Relaxed structures from a DFT study of interstitial H in amorphous In-Ga-Zn oxide (In:Ga:Zn = 4:1:1)

They can include metastable forms and reference structures, such as a clean host or a free molecule. Learned potentials proposed many of the starting structures, and made any amorphous part.

A periodic cell (Ga12HIn48O102Zn12, charge +1), relaxed in r2SCAN:
175
Lattice="13.1759 0 0 0 13.1759 0 0 0 13.1759" pbc="T T T"
O 1.566 6.658 0.141
In 7.972 10.351 0.054
In 10.705 12.547 0.183
O 4.046 11.322 0.298
O 2.634 1.462 0.393
O 6.271 8.868 0.539
O 0.932 9.306 0.492
In 7.571 7.185 0.616
O 9.117 5.786 0.664
O 1.313 12.373 0.726
O 5.114 0.756 0.761
O 11.806 1.169 0.772
O 11.891 10.954 0.789
O 12.054 4.8 0.968
O 8.961 8.83 1.043
O 12.132 7.358 1.108
In 10.971 9.073 1.125
O 6.576 11.497 1.142
O 7.998 1.259 1.171
O 0.905 3.03 1.283
Ga 0.455 10.911 1.399
O 9.235 11.831 1.425
O 4.315 3.384 1.548
In 3.285 12.879 1.543
O 3.809 6.388 1.64
O 3.3 9.247 1.743
In 6.042 2.195 1.977
Ga 2.592 2.668 1.995
In 2.122 7.643 1.987
In 5.188 10.072 1.969
In 12.192 2.988 2.202
Zn 7.452 12.763 2.24
Ga 12.314 6.038 2.472
Zn 9.058 2.083 2.566
In 8.869 5.14 2.632
O 7.2 6.473 2.659
O 7.495 3.421 2.846
O 10.253 3.515 2.861
In 4.345 5.057 3.046
O 3.035 1.189 3.139
O 0.726 6.811 3.164
O 11.005 9.616 3.223
O 0.881 10.765 3.177
O 4.1 11.653 3.189
O 10.649 6.351 3.381
In 9.765 11.31 3.367
O 2.511 3.911 3.471
O 6.326 0.753 3.588
O 9.453 0.585 3.724
O 12.429 1.697 3.79
O 12.687 4.554 3.767
O 5.72 8.962 3.78
O 7.82 11.54 3.983
Ga 7.036 7.618 4.053
Zn 2.607 10.771 4.171
Ga 11.127 0.65 4.538
In 10.307 8.07 4.515
O 8.389 8.812 4.466
O 11.374 12.015 4.489
O 5.205 4.073 4.613
Zn 10.785 4.587 4.605
In 1.456 5.48 4.578
In 12.639 10.362 4.611
In 4.636 13.039 4.724
O 3.625 6.287 4.764
In 2.607 2.32 4.928
In 7.157 3.528 4.924
O 8.824 4.896 4.889
O 2.475 9.005 4.925
Zn 4.223 8.194 4.998
In 7.851 0.207 5.171
In 6.854 10.236 5.327
O 12.229 8.412 5.375
In 12.856 2.736 5.63
O 1.08 1.136 5.779
O 6.689 6.915 5.759
O 4.265 1.592 5.893
O 3.109 11.85 5.89
O 1.459 3.834 5.959
O 6.176 12.249 6.028
O 11.088 1.693 6.08
O 7.819 2.02 6.119
O 11.759 4.546 6.348
In 4.816 5.258 6.382
O 1.066 6.502 6.432
O 5.146 9.445 6.359
O 9.987 7.204 6.528
O 0.356 10.76 6.499
O 9.204 12.702 6.612
In 1.482 8.637 6.66
In 8.331 5.767 6.768
In 12.175 6.872 6.788
O 6.697 4.401 6.943
In 1.481 12.743 7
O 10.336 10.049 7.221
O 7.819 9.682 7.272
Zn 3.907 10.635 7.303
Zn 1.726 4.874 7.605
O 4.564 6.862 7.644
In 6.228 8.111 7.623
Ga 4.066 2.054 7.685
Ga 9.323 8.544 7.695
In 10.439 0.852 7.83
O 3.761 3.901 7.79
Zn 12.129 10.128 7.766
Ga 9.017 11.314 7.78
Zn 6.048 12.755 7.9
In 7.497 2.785 8.045
O 9.276 4.335 8.063
Ga 11.125 4.397 8.076
O 13.16 8.445 8.202
O 2.736 9.223 8.335
O 2.754 0.975 8.355
O 5.765 1.482 8.381
O 12.495 0.813 8.492
O 7.989 7.112 8.451
O 11.839 6.003 8.63
O 4.599 11.707 8.812
O 1.331 11.846 8.885
O 7.566 11.886 8.963
O 10.288 12.16 9.041
O 8.957 1.588 9.14
O 1.267 3.746 9.182
O 2.076 6.201 9.175
O 11.342 3.187 9.423
In 3.696 7.553 9.427
O 9.894 8.478 9.49
O 5.559 8.783 9.551
In 1.183 9.874 9.666
Zn 6.093 10.712 9.672
In 0.166 6.735 9.815
In 0.076 2.288 9.854
O 12.315 10.532 9.888
In 2.962 12.791 9.928
O 7.309 3.607 10.05
In 3.092 4.328 10
In 12.422 12.582 9.998
In 9.401 3.66 10.232
Ga 8.798 7.134 10.199
Zn 5.825 1.508 10.329
In 8.888 12.921 10.43
O 4.447 5.85 10.564
O 4.656 3.073 10.726
O 9.659 5.675 10.911
In 10.646 9.779 10.876
O 0.853 0.472 10.993
O 0.893 8.311 10.995
O 4.417 0.382 11.218
In 6.106 4.654 11.326
O 2.218 11.044 11.276
O 10.933 0.261 11.439
O 7.262 0.606 11.517
O 7.929 7.942 11.59
In 5.893 8.463 11.648
O 6.444 10.678 11.583
O 12.705 6.03 11.718
O 3.774 8.222 11.742
O 9.436 11.188 11.844
H 1.643 11.633 11.804
O 12.947 2.841 11.908
O 9.411 2.775 12.139
O 2.693 4.311 12.195
O 11.346 8.399 12.219
Zn 11.175 2.123 12.291
In 5.618 12.386 12.545
In 4.227 2.36 12.64
Ga 7.831 2.006 12.665
In 10.82 6.082 12.715
In 3.691 6.209 12.713
O 5.948 6.254 12.656
Ga 0.119 7.805 12.669
O 6.373 3.108 12.873
In 0.686 4.591 12.901
In 2.866 9.731 12.871
In 0.65 1.117 13.053

A periodic cell (Ga12HIn48O102Zn12, charge +1), relaxed in HSE06:
175
Lattice="13.1759 0 0 0 13.1759 0 0 0 13.1759" pbc="T T T"
In 7.961 10.345 0.034
O 1.571 6.693 0.137
In 10.707 12.549 0.202
O 4.028 11.319 0.307
O 2.628 1.471 0.377
O 0.938 9.358 0.446
O 6.273 8.858 0.53
In 7.577 7.185 0.598
O 9.143 5.815 0.66
O 5.108 0.744 0.76
O 11.8 1.17 0.786
O 11.882 10.962 0.812
O 1.3 12.405 0.769
O 12.075 4.836 0.972
O 8.967 8.84 0.999
O 12.147 7.398 1.115
In 10.965 9.085 1.126
O 6.573 11.479 1.131
O 7.982 1.269 1.172
O 0.902 3.034 1.287
Ga 0.456 10.922 1.397
O 9.235 11.845 1.429
In 3.272 12.878 1.542
O 4.32 3.348 1.575
O 3.799 6.328 1.639
O 3.319 9.206 1.713
In 6.053 2.182 1.985
Ga 2.585 2.655 1.992
In 2.154 7.609 1.982
In 5.185 10.059 1.959
In 12.212 3.028 2.227
Zn 7.449 12.749 2.232
Ga 12.325 6.075 2.473
Zn 9.058 2.094 2.566
In 8.889 5.151 2.619
O 7.256 6.501 2.647
O 7.502 3.424 2.846
O 10.26 3.532 2.834
O 2.98 1.17 3.124
In 4.314 5.022 3.066
O 0.76 6.809 3.163
O 10.985 9.623 3.225
O 0.876 10.735 3.175
O 4.095 11.652 3.18
O 10.653 6.376 3.378
In 9.77 11.321 3.358
O 2.502 3.882 3.489
O 6.322 0.734 3.577
O 9.452 0.605 3.736
O 12.411 1.754 3.829
O 12.683 4.6 3.754
O 5.734 8.963 3.769
Ga 7.052 7.624 4.047
O 7.843 11.542 3.996
Zn 2.605 10.76 4.168
Ga 11.128 0.658 4.536
In 10.306 8.078 4.515
O 8.396 8.816 4.478
O 11.381 12.027 4.455
O 5.25 4.106 4.612
Zn 10.803 4.605 4.6
In 1.438 5.457 4.583
In 12.631 10.369 4.601
In 4.648 13.022 4.718
O 3.616 6.261 4.772
In 2.547 2.27 4.913
In 7.186 3.549 4.919
O 8.839 4.906 4.886
Zn 4.243 8.17 5.001
O 2.512 9.011 4.968
In 7.855 0.211 5.168
In 6.878 10.232 5.328
O 12.215 8.429 5.372
In 12.834 2.7 5.709
O 1.052 1.102 5.806
O 6.713 6.924 5.753
O 4.228 1.58 5.852
O 3.131 11.836 5.881
O 1.43 3.804 5.954
O 6.183 12.248 6.013
O 11.085 1.647 6.106
O 7.788 2.022 6.111
O 11.752 4.515 6.364
In 4.825 5.241 6.382
O 1.052 6.494 6.423
O 5.186 9.428 6.354
O 10 7.214 6.532
O 0.359 10.769 6.475
O 9.178 12.698 6.626
In 1.489 8.621 6.662
In 8.341 5.776 6.761
In 12.182 6.897 6.787
O 6.716 4.411 6.938
In 1.521 12.707 6.985
O 7.83 9.684 7.275
O 10.338 10.057 7.253
Zn 3.926 10.599 7.283
Ga 4.075 2.047 7.649
Zn 1.731 4.83 7.61
O 4.587 6.85 7.632
In 6.244 8.098 7.62
Ga 9.331 8.548 7.704
In 10.406 0.837 7.844
O 3.762 3.889 7.766
Zn 12.143 10.148 7.752
Ga 9.01 11.311 7.793
Zn 6.068 12.753 7.893
In 7.5 2.799 8.041
O 9.273 4.358 8.069
Ga 11.116 4.428 8.093
O 13.171 8.464 8.186
O 2.803 0.929 8.319
O 2.735 9.197 8.337
O 5.77 1.489 8.368
O 8.004 7.121 8.442
O 12.427 0.852 8.564
O 11.872 6.023 8.616
O 4.627 11.677 8.784
O 1.363 11.846 8.872
O 7.567 11.882 8.974
O 8.946 1.604 9.136
O 10.267 12.171 9.058
O 1.301 3.674 9.185
O 2.066 6.177 9.176
In 3.703 7.521 9.402
O 11.332 3.261 9.472
O 9.881 8.494 9.507
O 5.559 8.755 9.547
In 1.187 9.889 9.656
Zn 6.108 10.687 9.67
In 0.175 6.749 9.819
In 0.03 2.311 9.9
O 12.322 10.563 9.893
In 3.025 12.748 9.871
O 7.3 3.641 10.04
In 3.075 4.315 10.027
In 12.377 12.604 10.034
In 9.384 3.685 10.243
Ga 8.796 7.14 10.2
Zn 5.808 1.503 10.321
In 8.875 12.92 10.442
O 4.435 5.833 10.555
O 4.631 3.061 10.755
O 9.671 5.695 10.912
In 10.664 9.783 10.875
O 0.77 0.472 11.03
O 0.878 8.331 10.974
O 4.425 0.346 11.198
O 2.254 11.045 11.249
In 6.083 4.643 11.327
O 10.876 0.259 11.473
O 7.259 0.607 11.514
O 7.897 7.917 11.58
In 5.881 8.452 11.646
O 6.423 10.67 11.588
O 12.716 6.052 11.72
O 3.776 8.214 11.746
H 1.674 11.645 11.747
O 9.429 11.163 11.836
O 12.927 2.86 11.939
O 9.389 2.783 12.133
O 2.668 4.351 12.198
O 11.356 8.414 12.223
Zn 11.151 2.126 12.323
In 5.597 12.368 12.55
O 5.938 6.238 12.649
Ga 7.82 2.002 12.662
In 4.243 2.335 12.66
In 10.836 6.107 12.709
In 3.691 6.213 12.711
Ga 0.127 7.836 12.668
O 6.359 3.097 12.863
In 0.678 4.609 12.907
In 2.869 9.726 12.86
In 0.636 1.125 13.069

A periodic cell (Ga12HIn48O102Zn12, net moment 1 μB), relaxed in r2SCAN:
175
Lattice="13.1759 0 0 0 13.1759 0 0 0 13.1759" pbc="T T T"
O 1.558 6.669 0.08
O 2.669 1.448 0.342
In 8.058 10.437 0.32
O 3.983 11.081 0.296
In 10.775 12.517 0.439
O 9.068 5.723 0.598
In 7.493 7.122 0.565
O 6.242 8.886 0.581
O 1.148 9.316 0.581
O 5.083 0.688 0.768
O 12.061 4.747 0.897
O 12.082 7.296 0.94
O 8.997 8.732 0.919
O 1.303 12.464 0.909
In 11.008 9.073 1.03
O 11.976 10.934 0.972
O 7.986 1.194 1.141
O 11.036 1.359 1.132
O 0.823 2.842 1.243
O 6.512 11.513 1.249
O 4.301 3.375 1.466
Ga 0.54 10.916 1.476
In 3.286 12.86 1.538
O 9.224 11.746 1.627
O 3.765 6.49 1.655
In 6.101 2.206 1.878
Ga 2.577 2.631 1.912
In 2.06 7.747 1.872
In 5.094 10.057 1.996
Zn 9.355 1.926 2.315
In 12.159 2.958 2.253
Ga 12.3 6.036 2.383
Zn 7.458 12.777 2.36
In 8.821 5.128 2.585
O 7.258 6.616 2.676
O 7.395 3.543 2.751
O 3.345 9.104 2.752
O 10.21 3.552 2.859
In 4.305 5.038 2.947
O 3.056 1.202 3.103
O 0.693 6.844 3.078
O 11.066 9.454 3.136
O 4.134 11.699 3.117
O 0.933 10.646 3.237
O 2.474 3.913 3.35
O 10.641 6.303 3.282
In 9.585 10.88 3.499
O 6.325 0.851 3.559
O 12.681 4.574 3.647
O 9.352 0.711 3.822
O 12.24 1.677 3.873
O 5.788 9.079 3.966
Ga 7.14 7.763 4.066
Zn 2.663 10.655 4.135
O 7.753 11.575 4.081
Zn 4 8.159 4.387
O 8.554 8.947 4.36
O 11.175 11.882 4.387
In 1.353 5.414 4.46
In 10.383 7.953 4.478
Ga 11.008 0.511 4.611
O 5.2 4.193 4.564
Zn 10.771 4.55 4.557
In 12.614 10.389 4.614
In 4.62 13.165 4.598
O 3.497 6.293 4.702
In 2.554 2.329 4.844
In 7.139 3.535 4.822
O 8.797 4.927 4.843
In 7.864 0.266 5.231
O 12.26 8.429 5.27
In 6.774 10.37 5.469
O 2.858 9.198 5.608
O 1.072 1.12 5.66
In 12.755 2.569 5.722
O 3.092 11.976 5.666
O 4.261 1.721 5.81
O 1.376 3.76 5.848
O 6.79 7.021 5.752
O 6.106 12.414 5.961
O 7.774 2.101 6.104
O 11.194 1.29 6.294
O 11.712 4.345 6.27
In 4.783 5.304 6.316
O 1.078 6.311 6.402
O 0.168 11.156 6.388
O 10.078 7.175 6.521
In 8.366 5.77 6.717
In 12.345 7.176 6.835
O 9.105 12.634 6.771
O 6.654 4.484 6.906
In 1.507 12.763 6.868
O 5.429 9.844 6.98
Zn 3.634 10.57 6.951
In 2.318 7.837 7.075
O 7.981 9.57 7.194
O 10.459 10.001 7.306
Zn 1.669 4.671 7.527
O 4.41 6.989 7.527
Ga 4.037 2.126 7.603
In 6.293 8.036 7.579
O 3.698 3.982 7.746
Ga 9.458 8.482 7.741
Zn 12.261 10.363 7.709
Ga 8.921 11.148 7.801
Zn 5.903 12.877 7.807
In 7.482 2.869 8.014
O 9.288 4.401 8.03
Ga 11.132 4.505 7.998
In 10.345 0.664 8.077
O 0.282 8.46 8.16
O 2.702 1.098 8.256
O 5.718 1.582 8.346
O 8.037 7.075 8.435
O 11.948 6.083 8.518
O 4.295 11.906 8.51
O 2.989 9.219 8.564
O 1.347 11.923 8.737
O 7.184 11.703 8.8
O 12.227 0.711 8.985
O 2.194 6.338 9.037
Zn 5.56 10.521 8.993
O 8.875 1.673 9.102
O 1.205 3.907 9.249
O 11.384 3.35 9.382
O 9.852 11.759 9.365
In 1.258 9.901 9.519
O 9.81 8.517 9.61
O 5.721 8.671 9.57
In 3.849 7.574 9.659
O 12.392 10.618 9.728
In 0.281 6.754 9.777
In 0.011 2.38 9.871
In 2.928 12.904 9.884
O 7.321 3.716 10.023
In 3.115 4.35 9.978
In 9.424 3.592 10.164
Ga 8.768 7.084 10.216
Zn 5.82 1.506 10.284
In 13.029 12.512 10.303
H 4.645 10.866 10.424
O 4.49 5.828 10.621
In 8.229 12.204 10.57
O 4.66 3.084 10.706
In 10.692 10.026 10.744
O 1.29 0.854 10.829
O 9.707 5.641 10.881
O 1.085 8.359 11.009
O 1.933 11.236 11.077
O 4.456 0.345 11.21
In 6.166 4.627 11.408
O 7.169 0.548 11.488
O 12.706 6.081 11.639
O 7.695 7.643 11.579
In 5.996 8.843 11.653
O 6.852 10.846 11.68
O 3.918 8.288 11.804
O 12.879 2.836 11.946
O 9.454 2.593 12.011
O 12.08 0.096 12.106
O 11.562 8.729 12.134
O 9.591 11.318 12.097
O 2.649 4.338 12.154
In 2.653 9.876 12.383
Zn 11.196 2.056 12.478
Ga 7.887 1.878 12.605
In 4.262 2.282 12.58
Ga 0.102 7.815 12.565
In 5.567 12.325 12.591
In 10.812 5.944 12.693
O 6.406 2.954 12.825
In 3.732 6.183 12.755
In 0.734 1.049 12.904
In 0.669 4.57 12.862
O 5.867 5.925 12.957

A periodic cell (Ga12HIn48O102Zn12, net moment 1 μB), relaxed in HSE06:
175
Lattice="13.1759 0 0 0 13.1759 0 0 0 13.1759" pbc="T T T"
O 1.548 6.693 0.079
O 2.672 1.449 0.335
In 8.053 10.431 0.311
O 3.986 11.079 0.303
In 10.787 12.505 0.45
O 9.079 5.736 0.604
In 7.499 7.123 0.553
O 6.239 8.878 0.572
O 1.171 9.329 0.584
O 5.087 0.667 0.778
O 12.073 4.752 0.892
O 12.064 7.297 0.933
O 9.005 8.741 0.883
O 1.316 12.465 0.911
In 11.008 9.079 1.029
O 11.982 10.935 0.997
O 7.976 1.201 1.145
O 11.031 1.346 1.139
O 0.815 2.82 1.243
O 6.514 11.492 1.243
O 4.308 3.343 1.489
Ga 0.552 10.918 1.479
In 3.287 12.856 1.548
O 3.741 6.444 1.649
O 9.224 11.74 1.62
In 6.11 2.196 1.893
Ga 2.57 2.613 1.909
In 2.065 7.736 1.866
In 5.094 10.05 1.993
Zn 9.36 1.919 2.325
In 12.165 2.956 2.262
Ga 12.301 6.041 2.379
Zn 7.446 12.764 2.36
In 8.83 5.128 2.58
O 7.305 6.636 2.666
O 3.361 9.077 2.74
O 7.405 3.537 2.758
O 10.217 3.561 2.839
In 4.271 5.011 2.956
O 3.023 1.185 3.1
O 0.704 6.83 3.067
O 11.054 9.458 3.128
O 4.127 11.693 3.122
O 0.936 10.651 3.243
O 10.651 6.31 3.294
O 2.463 3.888 3.356
In 9.587 10.885 3.49
O 6.309 0.826 3.554
O 12.683 4.579 3.633
O 9.346 0.731 3.852
O 12.224 1.692 3.893
O 5.806 9.08 3.957
Ga 7.161 7.774 4.056
Zn 2.667 10.635 4.147
O 7.773 11.581 4.102
Zn 4.01 8.142 4.383
O 8.57 8.958 4.358
O 11.17 11.886 4.372
In 1.343 5.402 4.458
In 10.39 7.963 4.471
Ga 11.002 0.51 4.625
O 5.225 4.222 4.559
Zn 10.781 4.548 4.55
In 12.612 10.412 4.607
In 4.623 13.143 4.612
O 3.488 6.269 4.701
In 2.525 2.304 4.836
In 7.154 3.566 4.82
O 8.805 4.935 4.843
In 7.854 0.274 5.241
O 12.246 8.464 5.271
In 6.798 10.363 5.468
O 2.869 9.171 5.609
O 1.071 1.112 5.693
In 12.752 2.546 5.745
O 6.831 7.046 5.748
O 3.114 11.949 5.694
O 4.231 1.707 5.792
O 1.365 3.752 5.839
O 6.109 12.406 5.972
O 7.716 2.111 6.098
O 11.215 1.256 6.313
O 11.694 4.293 6.275
In 4.769 5.275 6.32
O 1.065 6.32 6.39
O 0.166 11.172 6.375
O 10.089 7.205 6.523
In 8.383 5.792 6.709
In 12.355 7.222 6.834
O 9.103 12.66 6.78
O 6.663 4.516 6.903
O 5.451 9.806 6.95
In 1.531 12.742 6.867
Zn 3.655 10.528 6.976
In 2.321 7.818 7.067
O 7.99 9.606 7.205
O 10.466 10.018 7.339
Zn 1.665 4.662 7.525
O 4.408 6.966 7.513
Ga 4.036 2.112 7.589
In 6.286 8.004 7.572
O 3.699 3.964 7.733
Ga 9.453 8.504 7.746
Zn 12.277 10.375 7.713
Ga 8.948 11.173 7.807
Zn 5.888 12.87 7.823
In 7.469 2.899 8.007
O 9.291 4.445 8.032
Ga 11.132 4.524 7.997
In 10.328 0.687 8.085
O 2.742 1.045 8.247
O 0.274 8.483 8.161
O 5.717 1.587 8.345
O 8.046 7.101 8.428
O 11.986 6.09 8.487
O 2.967 9.186 8.556
O 4.319 11.847 8.585
O 1.331 11.926 8.741
O 7.217 11.732 8.805
Zn 5.702 10.481 8.941
O 12.181 0.748 9.034
O 2.174 6.327 9.035
O 8.882 1.743 9.065
O 1.235 3.846 9.233
O 11.381 3.404 9.407
O 9.849 11.791 9.382
In 1.262 9.909 9.527
In 3.841 7.562 9.65
O 9.806 8.534 9.621
O 5.707 8.64 9.568
O 12.397 10.637 9.746
In 0.275 6.778 9.774
In 13.157 2.4 9.897
In 2.918 12.897 9.896
O 7.312 3.754 10.017
In 3.097 4.342 9.997
In 9.411 3.618 10.162
Ga 8.768 7.098 10.217
H 4.531 11.011 10.244
Zn 5.807 1.505 10.284
In 13.009 12.532 10.293
O 4.464 5.819 10.614
In 8.227 12.179 10.595
O 4.636 3.081 10.738
In 10.704 10.028 10.748
O 1.273 0.844 10.827
O 9.706 5.66 10.892
O 1.068 8.362 10.995
O 1.961 11.218 11.069
O 4.455 0.342 11.221
In 6.137 4.614 11.407
O 7.178 0.539 11.482
O 12.699 6.092 11.632
O 7.69 7.651 11.575
In 5.987 8.824 11.649
O 6.828 10.837 11.675
O 3.911 8.29 11.795
O 9.446 2.58 11.99
O 12.875 2.83 11.96
O 12.089 0.087 12.126
O 2.612 4.384 12.148
O 11.586 8.767 12.146
O 9.589 11.305 12.098
In 2.666 9.881 12.389
Zn 11.185 2.04 12.485
Ga 7.885 1.869 12.604
In 4.291 2.236 12.598
Ga 0.1 7.823 12.56
In 5.556 12.309 12.592
In 10.816 5.941 12.698
In 3.722 6.187 12.749
O 6.402 2.941 12.817
In 0.742 1.043 12.9
In 0.655 4.578 12.857
O 5.861 5.938 12.927

A periodic cell (Ga12HIn48O102Zn12, charge -1), relaxed in r2SCAN:
175
Lattice="13.1759 0 0 0 13.1759 0 0 0 13.1759" pbc="T T T"
O 1.543 6.658 0.098
O 2.691 1.464 0.348
In 8.082 10.434 0.314
O 3.946 11.09 0.355
In 10.81 12.523 0.443
In 7.473 7.108 0.538
O 1.198 9.329 0.535
O 9.075 5.727 0.58
O 6.231 8.876 0.553
O 5.105 0.665 0.751
O 12.059 4.758 0.899
O 12.093 7.309 0.939
O 9.007 8.712 0.873
O 1.303 12.5 0.93
In 11.014 9.079 1.021
O 12.002 10.925 0.959
O 7.997 1.188 1.144
O 11.043 1.37 1.145
O 0.839 2.859 1.246
O 6.513 11.487 1.233
Ga 0.577 10.913 1.438
O 4.321 3.385 1.471
O 3.768 6.504 1.647
O 9.242 11.748 1.608
In 3.296 12.867 1.558
In 6.105 2.208 1.877
Ga 2.598 2.653 1.91
In 2.074 7.769 1.869
In 5.084 10.034 1.988
Zn 9.353 1.932 2.332
In 12.173 2.971 2.26
Zn 7.431 12.774 2.331
Ga 12.312 6.052 2.382
In 8.842 5.128 2.569
O 7.27 6.586 2.653
O 7.441 3.513 2.752
O 3.33 9.116 2.782
O 10.225 3.557 2.868
In 4.313 5.071 2.951
O 3.065 1.222 3.102
O 0.701 6.863 3.077
O 11.052 9.455 3.128
O 4.155 11.704 3.128
O 0.938 10.653 3.212
O 10.646 6.317 3.277
O 2.488 3.935 3.351
In 9.609 10.91 3.486
O 6.326 0.849 3.553
O 12.691 4.594 3.647
O 9.374 0.715 3.837
O 5.81 9.033 3.834
O 12.246 1.697 3.888
O 7.771 11.595 4.036
Ga 7.129 7.721 4.051
Zn 2.661 10.661 4.14
O 8.527 8.941 4.356
O 11.203 11.889 4.372
In 1.365 5.439 4.465
In 10.363 7.962 4.479
Zn 4.02 8.237 4.471
Ga 11.028 0.515 4.621
O 5.223 4.217 4.553
Zn 10.78 4.562 4.56
In 12.637 10.385 4.6
In 4.627 13.154 4.613
O 3.511 6.324 4.713
In 2.572 2.346 4.844
In 7.158 3.554 4.82
O 8.806 4.955 4.844
In 7.86 0.272 5.223
O 12.239 8.442 5.267
In 6.787 10.349 5.362
O 2.727 9.215 5.604
O 1.096 1.125 5.658
In 12.772 2.562 5.744
O 6.767 7.006 5.747
O 3.101 11.975 5.661
O 4.283 1.73 5.798
O 1.386 3.771 5.844
O 6.129 12.394 5.949
O 7.808 2.114 6.088
O 11.233 1.248 6.321
O 11.704 4.317 6.272
In 4.806 5.332 6.313
O 1.058 6.315 6.407
O 0.128 11.192 6.383
O 10.061 7.199 6.527
O 5.305 9.646 6.554
In 8.344 5.788 6.726
In 12.332 7.204 6.843
O 9.063 12.643 6.788
O 6.659 4.469 6.905
In 1.53 12.754 6.855
Zn 3.688 10.571 6.989
In 2.312 7.84 7.077
O 7.922 9.604 7.191
O 10.403 10.023 7.304
Zn 1.686 4.68 7.527
O 4.394 6.987 7.537
Ga 4.06 2.121 7.595
In 6.25 8.133 7.571
O 3.716 3.977 7.736
Ga 9.411 8.505 7.74
Zn 12.192 10.449 7.698
Ga 8.84 11.164 7.822
Zn 5.87 12.795 7.802
In 7.492 2.849 8.006
O 9.284 4.416 8.033
Ga 11.128 4.505 7.997
In 10.355 0.626 8.098
O 2.717 1.097 8.241
O 0.277 8.444 8.169
O 5.736 1.545 8.325
O 8.01 7.109 8.42
O 11.94 6.084 8.511
O 4.291 11.836 8.49
O 2.981 9.202 8.581
O 1.351 11.918 8.722
O 7.131 11.687 8.888
O 12.224 0.689 9.036
O 2.192 6.307 9.044
O 8.896 1.676 9.102
O 1.214 3.878 9.232
O 9.843 11.79 9.339
O 11.39 3.358 9.388
O 5.684 8.713 9.538
In 1.234 9.895 9.496
Zn 5.442 10.675 9.489
O 9.77 8.541 9.616
In 3.856 7.551 9.655
O 12.372 10.633 9.7
In 0.282 6.748 9.77
In 2.943 12.884 9.846
In 0.013 2.369 9.876
O 7.326 3.705 10.017
In 3.121 4.329 9.971
In 9.427 3.598 10.164
Ga 8.735 7.092 10.203
Zn 5.833 1.478 10.261
In 13.077 12.496 10.345
O 4.514 5.795 10.595
In 8.27 12.236 10.597
O 4.667 3.054 10.7
In 10.7 10.022 10.741
O 1.326 0.871 10.827
O 9.696 5.66 10.869
O 1.081 8.351 10.989
H 4.567 10.606 10.994
O 1.823 11.256 11.09
O 4.468 0.31 11.187
In 6.167 4.614 11.4
O 7.174 0.561 11.486
O 12.705 6.081 11.632
O 7.626 7.61 11.551
In 5.956 8.867 11.642
O 6.951 10.852 11.694
O 3.893 8.196 11.828
O 12.888 2.844 11.95
O 9.462 2.591 12.012
O 12.111 0.115 12.123
O 2.643 4.347 12.138
O 11.57 8.717 12.123
O 9.658 11.338 12.092
In 2.722 9.898 12.305
Zn 11.207 2.066 12.49
Ga 7.894 1.874 12.61
In 4.298 2.238 12.569
Ga 0.129 7.828 12.562
In 5.539 12.257 12.57
In 10.818 5.972 12.68
O 6.417 2.95 12.832
In 3.732 6.165 12.752
In 0.761 1.069 12.902
In 0.669 4.585 12.864
O 5.861 5.873 12.978
